Relaxed structures: C2/c Bi2Se3O10(110) on F-43m SiGe(110)

2 cells of Bi2Se3O10(110) on 6 of SiGe(110), with [1-12] along [1-1-1]; the film is strained by +4.0% and −4.8% in the plane and +1.2% along its normal. The learned potential PET-MAD placed the film on the substrate, for up to three pairs of terminations. DFT then relaxed up to 6 Å on each side of the interface, with the rest of the substrate held and the rest of the film rigid, and the same atoms of each slab alone.

The interface (24 Bi, 72 Ge, 12 H, 120 O, 36 Se and 72 Si atoms), relaxed in r2SCAN+rVV10:
336
Lattice="7.8213 5.5305 0 -7.8213 11.061 0 0 0 57.6" pbc="T T F"
H -1.949 3.64 6.642
H 1.962 3.64 6.642
H -5.859 9.171 6.642
H -1.949 9.171 6.642
H 1.962 9.171 6.642
H -1.949 14.701 6.642
H 0.014 0.519 6.672
H -3.897 6.05 6.672
H 0.014 6.05 6.672
H 3.924 6.05 6.672
H -3.897 11.58 6.672
H 0.014 11.581 6.672
Si 0.007 1.399 7.88
Ge 1.963 2.748 7.895
Si -3.903 6.929 7.88
Si 0.007 6.929 7.88
Si 3.918 6.929 7.88
Ge -1.948 8.278 7.895
Ge 1.963 8.278 7.895
Ge 5.874 8.278 7.895
Si -3.903 12.46 7.88
Si 0.007 12.46 7.88
Ge -1.948 13.809 7.895
Ge 1.963 13.809 7.895
Si -1.95 4.153 9.814
Si 1.961 4.153 9.814
Si 5.872 4.153 9.814
Ge -3.903 5.533 9.815
Ge 0.007 5.533 9.815
Ge 3.918 5.533 9.815
Si -5.86 9.684 9.814
Si -1.95 9.684 9.814
Si 1.961 9.684 9.814
Ge -7.814 11.063 9.815
Ge -3.903 11.063 9.815
Ge 0.007 11.063 9.815
Si 0.003 1.384 11.767
Ge -1.952 2.767 11.769
Ge 1.959 2.767 11.769
Si -3.908 6.914 11.767
Si 0.003 6.914 11.767
Si 3.913 6.914 11.767
Ge -5.862 8.297 11.769
Ge -1.952 8.297 11.769
Ge 1.959 8.297 11.769
Si -3.908 12.445 11.767
Si 0.003 12.445 11.767
Ge -1.951 13.828 11.769
Ge 0 0 13.723
Si -1.955 4.148 13.723
Si 1.955 4.148 13.723
Si 5.866 4.148 13.723
Ge -3.911 5.531 13.723
Ge 0 5.53 13.723
Ge 3.911 5.53 13.723
Si -5.866 9.678 13.723
Si -1.955 9.678 13.723
Si 1.955 9.678 13.723
Ge -3.911 11.061 13.723
Ge 0 11.061 13.723
Si 0 1.383 15.678
Ge -1.955 2.765 15.678
Ge 1.955 2.765 15.678
Si -3.911 6.913 15.678
Si 0 6.913 15.678
Si 3.911 6.913 15.678
Ge -5.866 8.296 15.678
Ge -1.955 8.296 15.678
Ge 1.955 8.296 15.678
Si -3.911 12.444 15.678
Si 0 12.444 15.678
Ge -1.955 13.826 15.678
Ge 0 0 17.634
Si -1.955 4.148 17.634
Si 1.955 4.148 17.634
Si 5.866 4.148 17.634
Ge -3.911 5.531 17.634
Ge 0 5.53 17.634
Ge 3.911 5.53 17.634
Si -5.866 9.678 17.634
Si -1.955 9.678 17.634
Si 1.955 9.678 17.634
Ge -3.911 11.061 17.634
Ge 0 11.061 17.634
Si 0 1.383 19.589
Ge -1.955 2.765 19.589
Ge 1.955 2.765 19.589
Si -3.911 6.913 19.589
Si 0 6.913 19.589
Si 3.911 6.913 19.589
Ge -5.866 8.296 19.589
Ge -1.955 8.296 19.589
Ge 1.955 8.296 19.589
Si -3.911 12.444 19.589
Si 0 12.444 19.589
Ge -1.955 13.826 19.589
Ge 0 0 21.544
Si -1.955 4.148 21.544
Si 1.955 4.148 21.544
Si 5.866 4.148 21.544
Ge -3.911 5.531 21.544
Ge 0 5.53 21.544
Ge 3.911 5.53 21.544
Si -5.866 9.678 21.544
Si -1.955 9.678 21.544
Si 1.955 9.678 21.544
Ge -3.911 11.061 21.544
Ge 0 11.061 21.544
Si 0 1.383 23.5
Ge -1.955 2.765 23.5
Ge 1.955 2.765 23.5
Si -3.911 6.913 23.5
Si 0 6.913 23.5
Si 3.911 6.913 23.5
Ge -5.866 8.296 23.5
Ge -1.955 8.296 23.5
Ge 1.955 8.296 23.5
Si -3.911 12.444 23.5
Si 0 12.444 23.5
Ge -1.955 13.826 23.5
Si 1.969 4.192 25.408
Ge -0.021 5.521 25.424
Ge -0.009 16.576 25.424
Si -1.992 4.147 25.462
Ge 3.922 5.553 25.479
Si -1.951 9.649 25.486
Si 1.952 9.646 25.522
Si -5.851 9.678 25.455
Ge -0.009 11.038 25.456
Ge -3.883 11.064 25.464
Ge 3.896 11.062 25.467
Si -1.961 15.203 25.451
Si -0.014 1.477 27.277
Ge 1.983 2.764 27.282
Si -0.013 6.871 27.386
Ge 5.817 8.337 27.443
Si -3.894 12.424 27.44
Si -0.025 12.353 27.441
Ge 1.895 13.75 27.353
Ge -1.917 13.848 27.416
Si 3.906 6.874 27.513
Si -3.902 6.955 27.451
Ge -1.941 8.341 27.529
Ge 1.946 8.261 27.54
Ge 3.989 10.691 29.008
Si -6.011 9.764 29.131
Ge -0.06 5.266 29.171
Ge 0.113 0.344 29.305
Si -1.699 15.346 29.331
Si 1.952 3.863 29.394
Ge 3.922 5.294 29.409
Ge -4.018 11.067 29.446
Si -1.837 9.848 29.473
Si 1.85 9.757 29.505
Ge 0.021 11.347 29.621
Si -1.977 3.839 29.691
O 0.048 6.813 30.392
O -1.38 14.289 30.586
O 1.453 14.494 30.586
O -1.634 8.886 30.885
Bi 2.014 1.592 31.071
O 3.72 6.146 31.125
Se -1.246 7.24 31.404
Se 0.069 13.851 31.509
Bi 2.309 8.746 32.14
Se 2.981 5.052 32.326
Se -4.371 8.104 32.361
O 3.858 10.557 32.48
O -1.196 4.89 32.648
O 1.615 6.035 32.59
O -3.949 9.732 32.553
O -3.636 13.4 32.6
O -0.161 15.113 32.679
O -0.361 7.755 32.777
O 1.91 13.445 33.055
O -1.147 12.338 33.209
O 4.911 8.398 33.296
O 1.1 10.312 33.293
Se -2.643 4.505 33.35
O 0.739 1.457 33.628
O 3.971 5.336 33.649
O -3.282 7.552 33.602
Se -2.631 12.839 33.742
Bi 5.892 6.488 34.097
Bi -2.172 9.513 34.066
Bi 0.251 6.087 34.418
O 1.365 3.986 34.461
O -3.244 11.554 34.583
Bi 0.483 14.236 34.669
Se 0.882 2.458 34.912
O -2.486 5.031 34.891
O 2.045 7.342 34.88
O -5.702 10.159 34.917
Se 1.258 10.634 34.935
O -2.308 14.013 34.87
O 1.553 12.22 35.274
O -0.674 2.501 35.518
O 6.713 5.067 35.638
O 2.61 9.956 35.575
O -1.254 7.717 35.655
O -0.148 10.238 35.654
O 4.566 6.843 35.846
O -3.3 9.341 35.912
O 2.002 2 36.03
Se 2.98 7.355 36.3
Se -4.79 10.112 36.331
Bi 3.901 3.695 36.527
Bi -3.825 6.47 36.469
O 2.45 5.816 36.931
O -5.372 8.581 36.931
O -0.493 4.954 37.315
Se 6.732 5.5 37.309
Se -1.089 8.265 37.309
O -0.494 13.249 37.315
O -3.231 4.617 37.601
O -3.231 12.913 37.601
O 0.427 7.573 37.657
O 0.427 15.869 37.657
O 5.504 4.481 37.946
O -2.317 7.247 37.946
Se -1.716 3.93 37.955
Se -1.716 12.226 37.955
O 2.569 3.612 38.336
O 2.569 11.907 38.336
Bi 1.088 5.75 38.758
Bi 1.088 14.046 38.758
Se 1.977 2.101 38.977
Se 1.977 10.396 38.977
O 0.383 2.608 39.324
O 2.784 7.622 39.253
O -5.037 10.387 39.253
O 0.384 10.904 39.324
O -1.619 4.431 39.642
O 5.497 7.094 39.571
O -2.324 9.859 39.571
O -1.619 12.727 39.642
Se 3.977 7.024 40.216
Se -3.844 9.79 40.216
O -0.383 6.956 40.276
O -0.383 15.252 40.276
O 2.82 2.157 40.478
O 3.416 5.485 40.457
O -4.405 8.251 40.457
O 2.82 10.452 40.478
Bi 4.63 3.483 40.753
Bi -3.192 6.248 40.753
Bi -0.844 2.954 41.198
Bi -0.844 11.249 41.198
O 0.37 0.953 41.501
O 0.962 4.277 41.478
O 0.37 9.249 41.501
O 0.962 12.572 41.478
Se -0.19 7.709 41.734
O 4.167 7.786 41.67
O -3.654 10.551 41.67
Se -0.191 16.004 41.734
O -2.41 4.771 42.311
O -2.41 13.066 42.311
O 6.111 4.869 42.381
O -1.71 7.634 42.381
O 3.406 3.836 42.625
O -4.416 6.601 42.625
O 1.003 7.106 42.695
O -6.818 9.872 42.695
Se 1.81 4.333 42.977
Se 1.81 12.628 42.977
Bi 2.696 8.981 43.198
Bi -5.126 11.746 43.198
O 1.226 2.82 43.619
O 1.226 11.116 43.619
Se -2.312 5.27 43.997
O 6.105 7.489 44.003
O -1.717 10.254 44.003
Se -2.312 13.566 43.997
O -0.797 4.578 44.345
O 3.367 7.152 44.289
O -4.455 9.917 44.289
O -0.796 12.874 44.345
Se 4.882 6.465 44.643
Se -2.939 9.23 44.643
O 4.281 9.782 44.634
O -3.54 12.547 44.634
O 1.346 8.912 45.024
O -6.476 11.677 45.024
Bi -0.159 2.741 45.458
Bi -0.159 11.036 45.458
Se 0.779 7.357 45.614
Se -7.043 10.122 45.614
O 7.063 5.093 46.043
O -0.758 7.858 46.043
O 1.392 4.621 46.075
O 1.392 12.917 46.075
O 4.081 4.043 46.234
O -3.741 6.808 46.234
O 5.019 7.008 46.286
O -2.802 9.773 46.286
Se 2.63 4.03 46.995
Se 2.63 12.326 46.995
O -1.576 3.945 47.093
O 1.695 7.369 47.09
O -6.127 10.134 47.09
O -1.576 12.241 47.093
O 2.103 2.488 47.314
Bi 3.568 8.919 47.304
O 2.103 10.784 47.314
Bi -4.253 11.684 47.304
Bi 5.632 5.484 47.961
Bi -2.19 8.25 47.961
O -0.332 1.191 48.315
O -0.332 9.487 48.315
O 2.836 4.862 48.409
O -0.932 6.215 48.419
O -4.985 7.627 48.409
O -0.932 14.51 48.419
Se -1.564 4.676 48.582
Se -1.564 12.971 48.582
O 4.397 7.405 48.778
O -3.424 10.171 48.778
O -3.189 4.834 48.889
O -3.189 13.13 48.889
O 2.183 8.797 49.129
O -5.639 11.562 49.129
Bi 1.416 6.647 49.382
Bi -6.405 9.412 49.382
Se 0.696 1.322 49.671
O -0.699 3.911 49.719
Se 0.696 9.618 49.671
O -0.699 12.207 49.719
O 5.383 5.718 50.343
O -2.438 8.483 50.343
Se 4.553 7.145 50.537
Se -3.268 9.91 50.537
O 0.292 8.259 50.583
O -7.53 11.025 50.583
O 2.974 6.658 50.942
O -4.848 9.423 50.942

The strained slab of C2/c Bi2Se3O10(110) alone (24 Bi, 120 O and 36 Se atoms), relaxed in r2SCAN+rVV10:
180
Lattice="7.8213 5.5305 0 -7.8213 11.061 0 0 0 33.6" pbc="T T F"
O 0.841 8.06 6.842
O -6.982 10.822 6.841
O 3.542 6.458 7.227
Se -0.742 7.604 7.243
O -4.28 9.219 7.226
Se -0.743 15.896 7.243
O 6.283 6.277 7.448
O -1.536 9.047 7.45
Se 3.111 5.102 8.12
O -3.312 5.289 8.069
Se -4.712 7.864 8.122
O -3.313 13.584 8.069
Bi 2.392 8.081 8.413
Bi -5.43 10.842 8.412
O 1.618 5.913 8.645
O 1.616 14.206 8.645
O -0.821 4.372 8.886
O -0.822 12.665 8.889
O -0.565 7.333 9.001
O -0.565 15.627 9.001
Se -2.446 4.526 9.196
Se -2.448 12.82 9.197
O 0.967 1.562 9.391
O 4.732 8.526 9.359
O 0.965 9.859 9.392
O -3.092 11.29 9.361
O 4.13 5.244 9.485
O -3.691 8.008 9.486
Bi 5.99 6.479 9.824
Bi -1.832 9.244 9.825
O 1.695 3.939 10.471
Bi 0.237 5.816 10.474
O 1.694 12.234 10.472
Bi 0.236 14.111 10.475
O -2.426 5.264 10.684
O 2.115 7.362 10.688
O -5.707 10.128 10.689
O -2.427 13.559 10.684
Se 1.176 2.397 10.799
Se 1.175 10.693 10.8
O 6.618 4.965 11.496
O -1.204 7.73 11.496
O -0.276 2.389 11.553
O -0.277 10.686 11.555
O 2.413 1.814 11.723
O 2.412 10.11 11.724
O 4.585 6.902 11.758
O -3.237 9.668 11.759
Se 3.036 7.382 12.171
Se -4.786 10.147 12.172
Bi 3.968 3.703 12.325
Bi -3.853 6.468 12.325
O 2.467 5.826 12.759
O -5.355 8.592 12.759
O -0.477 4.965 13.143
Se 6.749 5.511 13.137
Se -1.072 8.276 13.137
O -0.477 13.26 13.143
O -3.215 4.628 13.429
O -3.215 12.924 13.429
O 0.444 7.584 13.485
O 0.444 15.88 13.485
Se -1.699 3.941 13.783
O 5.521 4.492 13.774
O -2.3 7.258 13.774
Se -1.699 12.236 13.783
O 2.586 3.623 14.164
O 2.586 11.918 14.164
Bi 1.105 5.761 14.586
Bi 1.105 14.057 14.586
Se 1.994 2.111 14.805
Se 1.994 10.407 14.805
O 2.801 7.633 15.081
O -5.021 10.398 15.081
O 0.4 2.619 15.152
O 0.4 10.915 15.152
O 5.514 7.105 15.399
O -2.307 9.87 15.399
O -1.602 4.442 15.47
O -1.602 12.738 15.47
Se 3.994 7.035 16.044
Se -3.828 9.801 16.044
O -0.366 6.967 16.104
O -0.366 15.263 16.104
O 2.837 2.168 16.306
O 3.433 5.496 16.285
O -4.388 8.261 16.285
O 2.837 10.463 16.306
Bi 4.647 3.494 16.581
Bi -3.175 6.259 16.581
Bi -0.828 2.965 17.026
Bi -0.828 11.26 17.026
O 0.387 0.964 17.329
O 0.979 4.288 17.306
O 0.386 9.26 17.329
O 0.979 12.583 17.306
O 4.184 7.797 17.497
O -3.637 10.562 17.497
Se -0.174 7.719 17.562
Se -0.174 16.015 17.562
O -2.393 4.781 18.139
O -2.393 13.077 18.139
O 6.128 4.879 18.209
O -1.694 7.645 18.209
O 3.422 3.846 18.452
O -4.399 6.612 18.452
O 1.02 7.117 18.523
O -6.802 9.883 18.523
Se 1.827 4.343 18.805
Se 1.827 12.639 18.805
Bi 2.712 8.992 19.026
Bi -5.109 11.757 19.026
O 1.243 2.831 19.447
O 1.243 11.127 19.447
Se -2.296 5.281 19.825
O 6.121 7.5 19.831
O -1.7 10.265 19.831
Se -2.295 13.577 19.825
O 3.383 7.163 20.117
O -4.438 9.928 20.117
O -0.78 4.589 20.173
O -0.78 12.885 20.173
Se 4.899 6.476 20.471
Se -2.922 9.241 20.471
O 4.298 9.793 20.462
O -3.524 12.558 20.462
O 1.363 8.923 20.852
O -6.459 11.688 20.852
Bi -0.142 2.752 21.286
Bi -0.142 11.047 21.286
Se 0.795 7.368 21.442
Se -7.026 10.133 21.442
O 1.409 4.632 21.902
O 7.08 5.104 21.87
O -0.742 7.869 21.87
O 1.409 12.928 21.902
O 4.097 4.054 22.062
O -3.724 6.819 22.062
O 5.036 7.019 22.114
O -2.786 9.784 22.114
Se 2.647 4.041 22.823
Se 2.647 12.337 22.823
O -1.559 3.956 22.921
O 1.711 7.38 22.918
O -6.11 10.145 22.918
O -1.559 12.252 22.921
O 2.12 2.499 23.142
Bi 3.585 8.93 23.132
O 2.12 10.795 23.142
Bi -4.237 11.695 23.132
Bi 5.649 5.495 23.789
Bi -2.173 8.261 23.789
O -0.316 1.202 24.143
O -0.316 9.498 24.143
O 2.853 4.873 24.237
O -0.916 6.226 24.246
O -4.968 7.638 24.237
O -0.916 14.521 24.246
Se -1.547 4.687 24.41
Se -1.547 12.982 24.41
O 4.414 7.416 24.606
O -3.407 10.182 24.606
O -3.172 4.845 24.717
O -3.172 13.141 24.717
O 2.199 8.808 24.957
O -5.622 11.573 24.957
Bi 1.433 6.658 25.21
Bi -6.389 9.423 25.21
Se 0.713 1.333 25.499
O -0.682 3.922 25.546
Se 0.713 9.629 25.499
O -0.682 12.218 25.546
O 5.4 5.729 26.171
O -2.422 8.494 26.171
Se 4.57 7.156 26.365
O 0.308 8.27 26.411
Se -3.252 9.921 26.365
O -7.513 11.036 26.411
O 2.99 6.668 26.77
O -4.831 9.434 26.77
